Relaxed surfaces of Th2N2SeBr (Cmce)

Miller indices refer to the conventional cell with roughly a = 28.6 Å, b = 5.8 Å, c = 5.8 Å. A slab's termination, or an adsorbate's site, needn't be the most stable one. Unless it was free, the lattice is the bulk crystal's, which may come from another functional.

A (100) slab (4 Br, 8 N, 4 Se and 8 Th atoms), relaxed in r2SCAN:
24
Lattice="5.9229 0 0 0 5.923 0 0 0 28.0127" pbc="T T F"
Br 0 0 7.727
Br 2.961 2.961 7.727
Th 2.961 0 9.439
Th 0 2.961 9.439
N 1.466 1.495 10.556
N 4.428 1.466 10.556
N 4.457 4.428 10.556
N 1.495 4.457 10.556
Th 0 0 11.662
Th 2.961 2.961 11.662
Se 2.119 0.842 14.006
Se 5.081 2.119 14.006
Se 0.842 3.804 14.006
Se 3.804 5.081 14.006
Th 0 0 16.351
Th 2.961 2.961 16.351
N 1.466 1.495 17.456
N 4.428 1.466 17.456
N 4.457 4.428 17.456
N 1.495 4.457 17.456
Th 2.961 0 18.573
Th 0 2.961 18.573
Br 0 0 20.286
Br 2.961 2.961 20.286

A (100) slab (8 Br, 16 N, 8 Se and 16 Th atoms), relaxed in r2SCAN with the first 28 atoms held:
48
Lattice="5.9229 0 0 0 5.923 0 0 0 42.3823" pbc="T T F"
Se 2.119 0.842 14.006
Se 5.081 2.119 14.006
Se 0.842 3.804 14.006
Se 3.804 5.081 14.006
Th 0 0 16.351
Th 2.961 2.961 16.351
N 1.467 1.495 17.458
N 4.428 1.467 17.458
N 4.456 4.428 17.458
N 1.495 4.456 17.458
Th 2.961 0 18.58
Th 0 2.961 18.58
Br 0 0 20.203
Br 2.961 2.961 20.203
Br 2.961 0 22.18
Br 0 2.961 22.18
Th 0 0 23.803
Th 2.961 2.961 23.803
N 1.495 1.495 24.925
N 4.456 1.467 24.925
N 4.428 4.428 24.925
N 1.467 4.456 24.925
Th 2.961 0 26.032
Th 0 2.961 26.032
Se 0.842 0.842 28.376
Se 3.804 2.119 28.376
Se 2.119 3.804 28.376
Se 5.081 5.081 28.376
Br 0 0 7.727
Br 2.961 2.961 7.727
Th 2.961 0 9.439
Th 0 2.961 9.439
N 1.466 1.495 10.556
N 4.428 1.466 10.556
N 4.457 4.428 10.556
N 1.495 4.457 10.556
Th 0 0 11.662
Th 2.961 2.961 11.662
Th 2.961 0 30.72
Th 0 2.961 30.72
N 1.495 1.495 31.826
N 4.457 1.466 31.826
N 4.428 4.428 31.826
N 1.466 4.457 31.826
Th 0 0 32.943
Th 2.961 2.961 32.943
Br 2.961 0 34.655
Br 0 2.961 34.655
